Relaxed point defects in CsDy5S8 (C2/m)

Each is one defect in a periodic cell, named by the atoms that it adds and removes. Nearby atoms may have rearranged, and its site needn't be the most stable one. Unless it was free, the lattice is the bulk crystal's, which may come from another functional.

One S vacancy (Cs4Dy20S31, charge +2), loosely relaxed in r2SCAN+rVV10:
55
Lattice="-10.1297 -5.9594 -0.104 -7.793 1.9865 -9.3866 2.3367 -7.9458 -9.2826" pbc="T T T"
S -8.919 -7.992 -18.658
Dy -10.057 -9.691 -17.047
S -14.669 -9.937 -15.867
S -10.919 -7.879 -15.379
S -7.881 -5.944 -15.362
Dy -13.515 -7.942 -14.611
Dy -3.318 -5.969 -14.536
Dy -6.619 -7.933 -14.031
Dy -6.618 -3.978 -13.967
Dy -9.902 -9.939 -13.497
Dy -9.902 -5.924 -13.526
S -12.481 -9.927 -12.771
S -15.496 -7.903 -12.757
S -5.389 -9.946 -12.664
S -5.347 -5.967 -12.669
S -12.49 -5.904 -12.738
S -2.353 -7.955 -12.647
S -8.7 -11.917 -12.269
S -8.731 -7.938 -12.282
S -8.761 -3.965 -12.17
Dy -13.739 -3.974 -11.138
Dy -13.385 -7.948 -10.955
Dy -3.343 -9.941 -10.824
Dy -3.306 -5.964 -10.848
Cs -7.482 -6.003 -9.474
S -14.361 -5.901 -9.493
S -14.389 -2.07 -9.47
Cs -7.441 -1.921 -9.481
Cs -7.847 -9.947 -9.366
S -11.21 -7.881 -9.361
S -4.301 -7.95 -9.374
S -4.284 -3.952 -9.398
S -1.069 -5.969 -9.34
Cs 2.109 -7.953 -9.187
Dy -2.091 -7.892 -7.855
Dy -2.073 -4.017 -7.881
Dy -12.388 -6.187 -7.761
S -6.868 -7.947 -6.533
S -6.864 -3.959 -6.524
S -6.853 -0.009 -6.506
S -10.25 -5.938 -6.156
S -13.191 -3.972 -6.21
S -10.25 -1.972 -6.153
S -3.085 -5.955 -6.049
S -0.102 -4.031 -5.994
S -3.118 -2.059 -6.005
Dy -5.664 -5.961 -5.307
Dy -5.707 -1.987 -5.203
Dy -8.998 -7.981 -4.834
Dy -8.989 -3.935 -4.814
Dy -12.242 -5.938 -4.214
Dy -2.127 -4.001 -4.136
S -7.808 -5.956 -3.483
S -4.717 -4.014 -3.345
S -0.929 -1.989 -2.918

One S vacancy (Cs4Dy20S31), relaxed in r2SCAN+rVV10:
55
Lattice="-10.1297 -5.9594 -0.104 -7.793 1.9865 -9.3866 2.3367 -7.9458 -9.2826" pbc="T T T"
Cs -5.473 -5.963 -18.658
S -14.643 -9.922 -15.874
S -10.886 -7.938 -15.422
S -7.861 -5.947 -15.396
Dy -13.454 -7.946 -14.597
Dy -3.309 -5.962 -14.539
Dy -6.576 -7.892 -14.001
Dy -6.57 -4.022 -13.984
Dy -9.92 -9.919 -13.551
Dy -9.902 -5.96 -13.561
S -12.523 -9.941 -12.753
S -15.505 -7.944 -12.758
S -5.377 -9.917 -12.658
S -2.398 -7.931 -12.651
S -12.481 -5.955 -12.735
S -8.746 -11.919 -12.28
S -8.703 -7.926 -12.268
S -8.697 -3.998 -12.261
Dy -13.474 -7.955 -10.927
Dy -3.431 -5.959 -10.874
Dy -13.484 -3.976 -10.919
Dy -3.351 -9.939 -10.82
S -14.464 -5.967 -9.466
S -14.452 -1.988 -9.453
Cs -7.768 -9.935 -9.387
S -11.252 -7.951 -9.399
S -4.374 -7.947 -9.396
S -1.193 -5.96 -9.37
S -11.249 -3.972 -9.404
S -4.372 -3.976 -9.387
Cs -7.74 -1.989 -9.399
S -1.121 -9.908 -9.307
Cs -7.954 -5.963 -9.295
Dy -2.137 -7.928 -7.863
Dy -12.242 -5.958 -7.948
Dy -2.124 -3.986 -7.861
Dy -12.208 -1.968 -7.949
S -6.857 -7.947 -6.484
S -6.861 -3.974 -6.479
S -6.851 -0.011 -6.494
S -10.21 -5.964 -6.108
S -13.191 -3.956 -6.127
S -10.192 -1.933 -6.076
S -3.105 -5.964 -6.031
S -0.07 -4.048 -5.998
S -3.088 -2.002 -6.031
Dy -5.675 -5.963 -5.203
Dy -5.663 -1.99 -5.211
Dy -8.975 -7.964 -4.752
Dy -8.969 -3.962 -4.735
Dy -12.278 -5.957 -4.275
Dy -2.109 -4 -4.167
S -7.73 -5.963 -3.376
S -4.693 -3.978 -3.352
S -0.95 -1.993 -2.903

One S vacancy (Cs4Dy20S31, charge +1, atomic moments summing to 0.5 μB), relaxed in r2SCAN+rVV10:
55
Lattice="-10.1297 -5.9594 -0.104 -7.793 1.9865 -9.3866 2.3367 -7.9458 -9.2826" pbc="T T T"
S -8.937 -8.001 -18.682
S -14.671 -9.936 -15.869
S -10.906 -7.954 -15.423
S -7.88 -5.95 -15.383
Dy -13.485 -7.949 -14.611
Dy -3.338 -5.965 -14.512
Dy -6.628 -7.95 -14.048
Dy -6.625 -3.973 -13.988
Dy -9.907 -9.941 -13.547
Dy -9.913 -5.948 -13.55
S -12.481 -9.926 -12.758
S -15.497 -7.92 -12.763
S -5.385 -9.93 -12.673
S -5.37 -5.969 -12.662
S -12.482 -5.928 -12.725
S -2.355 -7.952 -12.64
S -8.717 -11.92 -12.282
S -8.732 -7.946 -12.295
S -8.762 -3.969 -12.224
Dy -13.625 -3.969 -10.987
Dy -13.415 -7.95 -10.948
Dy -3.371 -9.936 -10.822
Dy -3.308 -5.964 -10.844
S -14.444 -5.963 -9.486
Cs -7.497 -5.991 -9.472
S -14.481 -2.002 -9.466
Cs -7.468 -1.946 -9.481
Cs -7.858 -9.941 -9.364
S -11.224 -7.875 -9.388
S -4.321 -7.935 -9.373
S -4.293 -3.967 -9.388
S -1.101 -5.962 -9.3
Cs 2.092 -7.96 -9.193
Dy -2.115 -7.941 -7.851
Dy -12.313 -6.006 -7.888
Dy -2.084 -3.963 -7.862
Dy -12.329 -1.925 -7.89
S -6.85 -7.937 -6.501
S -6.842 -3.971 -6.503
S -6.852 -0.005 -6.502
S -10.227 -1.998 -6.15
S -10.217 -5.938 -6.146
S -13.226 -3.974 -6.144
S -3.09 -5.953 -6.048
S -0.089 -3.999 -5.997
S -3.103 -1.979 -6.044
Dy -5.658 -5.957 -5.232
Dy -5.678 -1.985 -5.209
Dy -8.976 -7.953 -4.79
Dy -8.967 -3.956 -4.78
Dy -12.247 -5.945 -4.263
Dy -2.129 -3.978 -4.159
S -7.751 -5.955 -3.408
S -4.703 -3.991 -3.329
S -0.935 -1.983 -2.913

Dy in place of one Cs atom (Cs3Dy21S32, charge +2), loosely relaxed in r2SCAN+rVV10:
56
Lattice="-10.1297 -5.9594 -0.104 -7.793 1.9865 -9.3866 2.3367 -7.9458 -9.2826" pbc="T T T"
S -14.602 -10.093 -15.888
S -10.911 -7.968 -15.483
S -7.888 -5.971 -15.405
Dy -13.476 -7.944 -14.674
Dy -6.703 -7.936 -14.02
Dy -3.416 -5.956 -14.048
Dy -6.707 -3.976 -14.028
Dy -9.972 -9.885 -13.598
Dy -9.962 -5.945 -13.604
S -15.517 -7.959 -12.844
S -12.534 -6 -12.825
S -12.514 -9.925 -12.665
S -5.397 -9.9 -12.72
S -2.383 -7.942 -12.561
S -5.539 -5.955 -12.52
S -8.827 -11.899 -12.384
S -8.789 -7.954 -12.318
S -8.788 -3.962 -12.323
Dy -13.296 -3.976 -11.145
Dy -13.542 -7.997 -10.973
Dy -3.416 -9.869 -10.857
Dy -3.502 -5.966 -10.632
S -14.491 -5.884 -9.563
S -11.313 -7.951 -9.485
S -11.211 -3.963 -9.455
Cs -8.09 -10.157 -9.379
S -1.186 -9.95 -9.406
Cs -7.8 -5.962 -9.44
Cs -7.985 -1.799 -9.39
S -4.399 -8.009 -9.282
S -1.215 -5.919 -9.339
S -4.429 -3.899 -9.311
Dy -15.625 -3.976 -8.171
Dy -12.143 -5.973 -8.008
Dy -12.167 -1.956 -8.009
Dy -2.064 -7.949 -7.889
Dy -2.153 -3.951 -7.848
S -6.901 -7.997 -6.571
S -6.925 -3.915 -6.554
S -6.807 0.156 -6.492
S -13.539 -3.969 -6.398
S -3.12 -5.968 -6.069
S -10.267 -5.93 -6.122
S -10.252 -2 -6.132
S -3.125 -1.94 -6.076
S -0.087 -3.988 -6.049
Dy -5.729 -5.953 -5.383
Dy -5.692 -2.002 -5.269
Dy -8.977 -7.941 -4.785
Dy -8.994 -3.98 -4.729
Dy -12.274 -6.022 -4.254
Dy -2.152 -3.96 -4.224
S -7.668 -5.964 -3.454
S -4.732 -3.928 -3.428
S -0.942 -2.004 -2.943
S -6.709 -4.052 -0.187

Dy in place of one Cs atom (Cs3Dy21S32), loosely relaxed in r2SCAN+rVV10:
56
Lattice="-10.1297 -5.9594 -0.104 -7.793 1.9865 -9.3866 2.3367 -7.9458 -9.2826" pbc="T T T"
S -14.607 -10.057 -15.849
S -10.944 -7.962 -15.492
S -7.886 -5.97 -15.424
Dy -13.493 -7.959 -14.61
Dy -3.367 -5.957 -14.074
Dy -6.674 -7.911 -14.008
Dy -6.68 -3.998 -14.025
Dy -9.956 -9.887 -13.64
Dy -9.951 -5.95 -13.621
S -15.546 -7.95 -12.803
S -12.522 -5.976 -12.794
S -12.475 -9.888 -12.66
S -5.432 -9.915 -12.692
S -2.346 -8.001 -12.553
S -5.563 -5.95 -12.504
S -8.816 -11.905 -12.415
S -8.813 -7.949 -12.315
S -8.808 -3.966 -12.321
Dy -13.415 -3.979 -11.116
Dy -13.526 -7.991 -10.962
Dy -3.421 -9.886 -10.845
Dy -3.459 -5.945 -10.77
S -11.285 -7.945 -9.477
Cs -7.721 -5.965 -9.477
S -14.481 -5.913 -9.533
S -11.265 -3.957 -9.484
S -14.503 -2.049 -9.537
Cs -8.099 -10.212 -9.371
S -1.186 -9.951 -9.389
Cs -8.031 -1.738 -9.376
S -4.377 -7.978 -9.33
S -1.194 -5.927 -9.333
S -4.413 -3.921 -9.341
Dy -12.168 -5.961 -8.012
Dy -15.586 -3.986 -8.036
Dy -12.202 -1.967 -8.002
Dy -2.083 -7.94 -7.894
Dy -2.156 -3.95 -7.876
S -6.884 -7.994 -6.554
S -6.888 -3.924 -6.541
S -6.817 0.119 -6.443
S -13.463 -3.977 -6.332
S -10.224 -5.953 -6.166
S -10.224 -1.966 -6.173
S -3.14 -5.963 -6.084
S -0.093 -4.003 -6.07
S -3.154 -1.943 -6.115
Dy -5.732 -5.964 -5.33
Dy -5.692 -1.985 -5.204
Dy -8.994 -7.963 -4.801
Dy -8.999 -3.957 -4.784
Dy -12.292 -5.99 -4.335
Dy -2.152 -3.972 -4.252
S -7.728 -5.957 -3.459
S -4.732 -3.957 -3.409
S -0.98 -1.992 -2.982

Dy in place of one Cs atom (Cs3Dy21S32, charge +1, atomic moments summing to 0.7 μB), loosely relaxed in r2SCAN+rVV10:
56
Lattice="-10.1297 -5.9594 -0.104 -7.793 1.9865 -9.3866 2.3367 -7.9458 -9.2826" pbc="T T T"
S -14.615 -10.055 -15.862
S -10.925 -7.964 -15.488
S -7.89 -5.968 -15.419
Dy -13.482 -7.949 -14.643
Dy -3.38 -5.958 -14.076
Dy -6.695 -7.921 -14.017
Dy -6.697 -3.986 -14.032
Dy -9.956 -9.884 -13.619
Dy -9.956 -5.952 -13.613
S -15.533 -7.955 -12.828
S -12.526 -5.986 -12.806
S -12.487 -9.891 -12.672
S -5.417 -9.906 -12.712
S -2.361 -7.983 -12.563
S -5.564 -5.952 -12.529
S -8.824 -11.901 -12.394
S -8.802 -7.949 -12.31
S -8.8 -3.966 -12.324
Dy -13.355 -3.976 -11.132
Dy -13.539 -7.996 -10.975
Dy -3.424 -9.879 -10.861
Dy -3.481 -5.953 -10.74
S -11.309 -7.948 -9.483
Cs -7.746 -5.966 -9.469
S -14.469 -5.892 -9.536
S -11.24 -3.964 -9.471
S -14.492 -2.064 -9.549
Cs -8.124 -10.198 -9.369
S -1.198 -9.944 -9.4
Cs -8.018 -1.756 -9.378
S -4.377 -7.985 -9.318
S -1.217 -5.92 -9.345
S -4.421 -3.917 -9.338
Dy -15.593 -3.98 -8.056
Dy -12.144 -5.971 -8
Dy -12.176 -1.961 -8.003
Dy -2.077 -7.938 -7.891
Dy -2.166 -3.955 -7.866
S -6.895 -7.99 -6.561
S -6.91 -3.925 -6.539
S -6.826 0.117 -6.461
S -13.466 -3.964 -6.348
S -10.233 -1.988 -6.154
S -3.13 -5.964 -6.074
S -10.244 -5.943 -6.136
S -0.1 -3.993 -6.062
S -3.135 -1.944 -6.089
Dy -5.729 -5.959 -5.348
Dy -5.692 -1.993 -5.236
Dy -8.984 -7.955 -4.794
Dy -9 -3.97 -4.749
Dy -12.279 -6.01 -4.286
Dy -2.152 -3.969 -4.235
S -7.7 -5.965 -3.455
S -4.728 -3.947 -3.418
S -0.958 -2.003 -2.962

One interstitial Dy atom (Cs4Dy21S32, charge +3), relaxed in r2SCAN+rVV10:
57
Lattice="-10.1297 -5.9594 -0.104 -7.793 1.9865 -9.3866 2.3367 -7.9458 -9.2826" pbc="T T T"
S -14.524 -10.102 -15.878
S -10.866 -7.985 -15.414
S -7.87 -5.959 -15.411
Dy -13.433 -7.945 -14.622
Dy -6.651 -7.918 -14.019
Dy -3.369 -5.958 -13.998
Dy -6.664 -3.967 -14.024
Dy -9.91 -9.881 -13.533
Dy -9.909 -5.933 -13.549
S -15.465 -7.976 -12.789
S -12.478 -5.997 -12.772
S -5.34 -9.867 -12.696
S -12.461 -9.932 -12.624
S -2.32 -7.932 -12.512
S -5.499 -5.939 -12.502
S -8.774 -11.913 -12.313
S -8.716 -7.931 -12.293
S -8.724 -3.951 -12.295
Dy -13.208 -3.961 -11.097
Dy -13.454 -7.993 -10.939
Dy -3.375 -9.866 -10.839
Dy -3.49 -5.948 -10.599
S -11.219 -7.961 -9.457
S -14.384 -5.878 -9.508
S -14.407 -2.059 -9.51
Cs -7.661 -1.993 -9.461
Cs -7.913 -9.898 -9.361
Cs -7.786 -5.94 -9.377
S -11.12 -3.948 -9.414
S -1.172 -9.881 -9.328
S -4.439 -8.009 -9.291
Cs 1.585 -7.916 -9.347
S -1.213 -5.962 -9.266
S -4.372 -3.879 -9.266
Dy -12.02 -5.982 -7.978
Dy -15.368 -3.972 -8.039
Dy -12.053 -1.941 -7.961
Dy -2.215 -7.939 -7.783
Dy -2.088 -3.939 -7.812
S -6.843 -7.981 -6.503
S -6.862 -3.913 -6.487
S -6.734 0.181 -6.495
S -13.386 -3.97 -6.283
S -10.174 -5.927 -6.074
S -10.189 -2.004 -6.069
S -3.06 -1.933 -6.05
S -3.084 -5.936 -6.007
S -0.036 -3.96 -6.009
Dy -5.681 -5.946 -5.305
Dy -5.63 -1.978 -5.238
Dy -8.91 -7.939 -4.718
Dy -8.924 -3.968 -4.668
Dy -12.238 -5.998 -4.287
Dy -2.102 -3.947 -4.177
S -7.624 -5.954 -3.366
S -4.681 -3.905 -3.384
S -0.915 -1.968 -2.897

One interstitial Dy atom (Cs4Dy21S32, charge +1, atomic moments summing to 1.3 μB), loosely relaxed in r2SCAN+rVV10:
57
Lattice="-10.1297 -5.9594 -0.104 -7.793 1.9865 -9.3866 2.3367 -7.9458 -9.2826" pbc="T T T"
S -8.812 -7.935 -18.685
S -14.56 -9.802 -15.873
S -10.992 -7.955 -15.535
S -7.827 -5.965 -15.398
Dy -3.299 -5.943 -14.492
Dy -13.436 -7.968 -14.14
Dy -6.589 -7.95 -14.025
Dy -6.614 -3.95 -14.023
Dy -9.893 -9.963 -13.642
Dy -9.898 -5.919 -13.585
S -5.312 -9.925 -12.659
S -2.334 -7.905 -12.651
S -5.351 -5.931 -12.679
S -12.415 -9.975 -12.611
S -15.634 -7.941 -12.61
S -12.433 -5.942 -12.614
S -8.758 -7.95 -12.354
S -8.72 -11.908 -12.306
S -8.722 -3.976 -12.293
Dy -3.135 -9.936 -10.965
Dy -13.422 -4.002 -10.921
Dy -13.575 -7.934 -10.806
Dy -3.367 -5.92 -10.825
Cs -17.742 -3.97 -9.564
Cs -8.502 -9.928 -9.494
S -11.31 -7.955 -9.379
S -4.308 -8.027 -9.414
S -14.484 -5.89 -9.407
Cs -7.916 -5.95 -9.358
S -11.201 -3.996 -9.422
Cs -7.807 -1.981 -9.37
S -1.163 -5.925 -9.31
S -4.421 -4.022 -9.327
Dy -12.111 -2.003 -7.962
Dy -1.981 -7.93 -7.852
Dy -12.223 -5.938 -7.934
Dy -5.264 -9.931 -7.85
Dy -2.209 -3.965 -7.813
S -6.778 -8.091 -6.474
S -6.808 -4.019 -6.488
S -6.818 0.039 -6.504
S -13.209 -3.944 -6.172
S -10.17 -5.973 -6.122
S -10.131 -1.996 -6.137
S -3.08 -5.992 -6.045
S -0.075 -3.983 -6.035
S -3.086 -1.978 -6.021
Dy -5.674 -1.981 -5.271
Dy -5.64 -6 -5.204
Dy -8.964 -7.966 -4.731
Dy -8.916 -3.978 -4.734
Dy -12.226 -5.947 -4.3
Dy -2.101 -3.964 -4.174
S -7.673 -5.986 -3.384
S -4.671 -4.013 -3.376
S -0.937 -1.975 -2.907
S -6.631 -3.91 -0.134

One interstitial Dy atom (Cs4Dy21S32, charge -1), relaxed in r2SCAN+rVV10:
57
Lattice="-10.1297 -5.9594 -0.104 -7.793 1.9865 -9.3866 2.3367 -7.9458 -9.2826" pbc="T T T"
S -8.812 -7.94 -18.687
S -14.519 -9.803 -15.87
S -10.976 -7.945 -15.545
S -7.77 -5.946 -15.469
Dy -3.275 -5.928 -14.467
Dy -13.378 -7.98 -14.146
Dy -6.572 -7.936 -14.097
Dy -6.572 -3.96 -14.038
Dy -9.862 -9.943 -13.716
Dy -9.868 -5.929 -13.674
S -5.304 -9.907 -12.683
S -2.295 -7.921 -12.651
S -5.335 -5.953 -12.666
S -12.355 -9.992 -12.609
S -15.611 -7.95 -12.608
S -12.379 -5.938 -12.6
S -8.728 -7.944 -12.405
S -8.704 -11.906 -12.343
S -8.718 -3.983 -12.319
Dy -3.153 -9.938 -10.961
Dy -13.537 -7.92 -10.857
Dy -13.364 -3.985 -10.92
Dy -3.302 -5.937 -10.824
Cs -17.67 -3.956 -9.578
Cs -8.443 -9.929 -9.55
S -4.319 -8.014 -9.458
Cs -7.721 -5.953 -9.467
S -11.254 -7.954 -9.399
S -14.434 -5.88 -9.422
S -11.148 -3.98 -9.414
S -4.373 -4.026 -9.356
S -1.109 -5.934 -9.297
Cs -7.925 -1.983 -9.33
Dy -12.166 -5.932 -7.96
Dy -12.158 -1.989 -7.968
Dy -5.251 -9.915 -7.853
Dy -2.02 -7.953 -7.861
Dy -2.159 -3.963 -7.844
S -6.748 -8.089 -6.459
S -6.75 -4.025 -6.497
S -6.753 0.037 -6.526
S -13.2 -3.951 -6.208
S -10.085 -2.011 -6.205
S -10.124 -5.985 -6.14
S -3.07 -5.973 -6.082
S -0.027 -3.982 -6.059
S -3.064 -1.976 -6.058
Dy -5.645 -1.982 -5.261
Dy -5.613 -6.018 -5.175
Dy -8.891 -3.967 -4.766
Dy -8.912 -7.979 -4.723
Dy -12.194 -5.946 -4.342
Dy -2.057 -3.971 -4.216
S -7.657 -5.965 -3.374
S -4.624 -4.006 -3.375
S -0.924 -1.976 -2.918
S -6.643 -3.921 -0.159

One interstitial Dy atom (Cs4Dy21S32, charge -3), relaxed in r2SCAN+rVV10:
57
Lattice="-10.1297 -5.9594 -0.104 -7.793 1.9865 -9.3866 2.3367 -7.9458 -9.2826" pbc="T T T"
Cs -5.486 -5.962 -18.641
S -14.584 -9.8 -15.853
S -11.006 -7.929 -15.481
S -7.803 -5.948 -15.486
Dy -3.306 -5.908 -14.457
Dy -13.426 -7.96 -14.152
Dy -6.618 -7.937 -14.081
Dy -6.624 -3.973 -14.038
Dy -9.922 -9.907 -13.739
Dy -9.933 -5.962 -13.731
S -5.381 -5.948 -12.669
S -12.405 -9.996 -12.626
S -5.395 -9.91 -12.629
S -15.661 -7.95 -12.598
S -2.324 -7.924 -12.614
S -12.426 -5.933 -12.596
S -8.77 -7.939 -12.378
S -8.768 -11.893 -12.347
S -8.772 -3.999 -12.322
Dy -13.563 -7.914 -10.855
Dy -13.452 -3.917 -10.902
Dy -3.247 -9.94 -10.806
Dy -3.293 -6.045 -10.806
Cs -8.46 -9.908 -9.536
Cs -7.575 -5.942 -9.518
S -11.294 -7.954 -9.381
S -4.478 -7.925 -9.424
S -14.469 -5.901 -9.414
S -4.372 -4.031 -9.383
S -11.228 -3.94 -9.42
S -11.08 0.01 -9.439
S -1.13 -5.957 -9.264
Cs -7.988 -2.003 -9.316
Dy -12.193 -5.894 -7.963
Dy -12.281 -1.883 -7.992
Dy -5.205 -9.917 -7.865
Dy -2.155 -8.052 -7.883
Dy -2.187 -3.996 -7.837
S -6.793 -8.089 -6.467
S -6.788 -4.003 -6.471
S -6.774 0.009 -6.468
S -13.23 -3.976 -6.202
S -10.14 -1.999 -6.212
S -10.157 -5.98 -6.136
S -3.138 -5.95 -6.076
S -0.058 -3.986 -6.059
S -3.118 -1.975 -6.047
Dy -5.664 -6.028 -5.136
Dy -5.667 -2.007 -5.117
Dy -8.945 -3.949 -4.76
Dy -8.946 -7.98 -4.735
Dy -12.249 -5.952 -4.35
Dy -2.112 -3.99 -4.231
S -7.739 -5.962 -3.368
S -4.662 -3.997 -3.336
S -0.96 -1.994 -2.934
S -6.799 -4.004 -0.109

One interstitial Dy atom (Cs4Dy21S32, charge -2, atomic moments summing to 0.6 μB), loosely relaxed in r2SCAN+rVV10:
57
Lattice="-10.1297 -5.9594 -0.104 -7.793 1.9865 -9.3866 2.3367 -7.9458 -9.2826" pbc="T T T"
S -14.524 -9.806 -15.869
S -10.966 -7.943 -15.519
S -7.77 -5.946 -15.486
Dy -3.27 -5.929 -14.469
Dy -13.382 -7.97 -14.161
Dy -6.569 -7.933 -14.1
Dy -6.576 -3.967 -14.051
Dy -9.871 -9.932 -13.726
Dy -9.877 -5.94 -13.701
S -5.339 -9.907 -12.655
S -5.332 -5.947 -12.671
S -12.365 -9.993 -12.635
S -15.612 -7.952 -12.612
S -2.294 -7.915 -12.634
S -12.384 -5.939 -12.61
S -8.726 -7.942 -12.402
S -8.712 -11.906 -12.347
S -8.72 -3.988 -12.329
Dy -3.203 -9.937 -10.879
Dy -13.533 -7.907 -10.856
Dy -13.354 -3.94 -10.917
Dy -3.266 -5.992 -10.82
Cs -17.66 -3.976 -9.578
Cs -8.43 -9.923 -9.534
Cs -7.559 -5.947 -9.522
S -11.253 -7.956 -9.397
S -4.388 -7.941 -9.441
S -14.427 -5.882 -9.426
S -11.144 -3.957 -9.413
S -4.36 -4.02 -9.383
S -11.103 0.009 -9.428
S -1.094 -5.947 -9.278
Cs -7.972 -1.996 -9.305
Dy -12.155 -5.911 -7.975
Dy -12.196 -1.941 -7.985
Dy -5.196 -9.919 -7.881
Dy -2.065 -7.998 -7.879
Dy -2.168 -3.979 -7.856
S -6.746 -8.087 -6.47
S -6.744 -4.009 -6.486
S -6.738 0.012 -6.505
S -13.197 -3.962 -6.213
S -10.096 -2.007 -6.206
S -10.126 -5.985 -6.14
S -3.082 -5.962 -6.082
S -0.03 -3.98 -6.065
S -3.064 -1.972 -6.063
Dy -5.617 -6.018 -5.16
Dy -5.627 -1.996 -5.175
Dy -8.893 -3.963 -4.766
Dy -8.905 -7.98 -4.735
Dy -12.207 -5.952 -4.345
Dy -2.067 -3.978 -4.225
S -7.667 -5.966 -3.369
S -4.623 -4.001 -3.36
S -0.918 -1.982 -2.932
S -6.697 -3.985 -0.141

One interstitial Dy atom (Cs4Dy21S32, atomic moments summing to 0.6 μB), loosely relaxed in r2SCAN+rVV10:
57
Lattice="-10.1297 -5.9594 -0.104 -7.793 1.9865 -9.3866 2.3367 -7.9458 -9.2826" pbc="T T T"
S -14.517 -9.806 -15.859
S -10.979 -7.951 -15.549
S -7.786 -5.948 -15.44
Dy -3.266 -5.941 -14.479
Dy -13.387 -7.965 -14.147
Dy -6.565 -7.937 -14.073
Dy -6.577 -3.945 -14.029
Dy -9.872 -9.948 -13.689
Dy -9.87 -5.926 -13.632
S -5.303 -9.919 -12.69
S -2.304 -7.919 -12.66
S -5.33 -5.941 -12.677
S -12.371 -9.992 -12.62
S -15.611 -7.943 -12.609
S -12.389 -5.934 -12.617
S -8.722 -7.949 -12.39
S -8.699 -11.905 -12.339
S -8.712 -3.977 -12.314
Dy -3.161 -9.94 -10.97
Dy -13.369 -3.999 -10.926
Dy -13.545 -7.925 -10.847
Dy -3.31 -5.928 -10.828
Cs -17.656 -3.967 -9.602
Cs -8.456 -9.925 -9.529
Cs -7.707 -5.949 -9.455
S -11.263 -7.961 -9.4
S -4.293 -8.009 -9.432
S -14.44 -5.884 -9.419
S -11.146 -3.976 -9.429
S -4.379 -4.027 -9.353
S -1.107 -5.934 -9.313
Cs -7.911 -1.98 -9.346
Dy -12.165 -5.934 -7.968
Dy -12.124 -1.991 -7.978
Dy -5.254 -9.931 -7.861
Dy -1.98 -7.94 -7.872
Dy -2.165 -3.966 -7.84
S -6.737 -8.089 -6.472
S -6.767 -4.02 -6.507
S -6.773 0.039 -6.521
S -13.191 -3.946 -6.208
S -10.096 -2.002 -6.178
S -10.133 -5.983 -6.14
S -3.07 -5.989 -6.076
S -0.033 -3.981 -6.06
S -3.058 -1.975 -6.053
Dy -5.641 -1.985 -5.28
Dy -5.62 -6.004 -5.192
Dy -8.894 -3.982 -4.766
Dy -8.917 -7.976 -4.735
Dy -12.196 -5.949 -4.331
Dy -2.064 -3.968 -4.21
S -7.651 -5.973 -3.378
S -4.635 -4.001 -3.384
S -0.921 -1.978 -2.924
S -6.621 -3.928 -0.152
S -3.356 -1.978 -0.042

One interstitial Dy atom (Cs4Dy21S32, charge +2, atomic moments summing to 0.7 μB), loosely relaxed in r2SCAN+rVV10:
57
Lattice="-10.1297 -5.9594 -0.104 -7.793 1.9865 -9.3866 2.3367 -7.9458 -9.2826" pbc="T T T"
S -14.554 -10.066 -15.871
S -10.878 -7.978 -15.424
S -7.876 -5.958 -15.421
Dy -13.439 -7.961 -14.602
Dy -6.628 -7.902 -14.015
Dy -3.317 -5.955 -14.03
Dy -6.64 -3.981 -14.027
Dy -9.905 -9.883 -13.553
Dy -9.906 -5.938 -13.555
S -15.472 -7.967 -12.771
S -12.479 -5.981 -12.762
S -5.353 -9.879 -12.679
S -12.443 -9.898 -12.619
S -2.307 -7.972 -12.511
S -5.512 -5.937 -12.51
S -8.768 -11.914 -12.318
S -8.726 -7.933 -12.291
S -8.73 -3.952 -12.298
Dy -13.264 -3.964 -11.062
Dy -13.445 -7.986 -10.927
Dy -3.378 -9.876 -10.821
Dy -3.463 -5.94 -10.694
S -14.392 -5.893 -9.482
S -14.416 -2.05 -9.485
Cs -7.634 -1.989 -9.457
Cs -7.905 -9.901 -9.354
S -11.207 -7.956 -9.445
Cs 1.602 -7.92 -9.351
Cs -7.753 -5.94 -9.397
S -11.132 -3.949 -9.424
S -1.165 -9.882 -9.319
S -4.431 -7.986 -9.318
S -1.199 -5.962 -9.273
S -4.369 -3.895 -9.29
Dy -12.04 -5.972 -7.978
Dy -15.393 -3.973 -7.96
Dy -12.071 -1.95 -7.961
Dy -2.221 -7.928 -7.802
Dy -2.1 -3.946 -7.831
S -6.835 -7.976 -6.491
S -6.852 -3.92 -6.482
S -6.763 0.145 -6.48
S -13.337 -3.967 -6.254
S -10.165 -5.939 -6.086
S -10.179 -1.99 -6.084
S -3.071 -1.935 -6.064
S -3.089 -5.934 -6.014
S -0.053 -3.967 -6.011
Dy -5.677 -5.946 -5.283
Dy -5.634 -1.965 -5.215
Dy -8.919 -7.95 -4.726
Dy -8.928 -3.961 -4.69
Dy -12.247 -5.987 -4.305
Dy -2.107 -3.951 -4.18
S -7.647 -5.954 -3.368
S -4.687 -3.922 -3.372
S -0.924 -1.966 -2.904
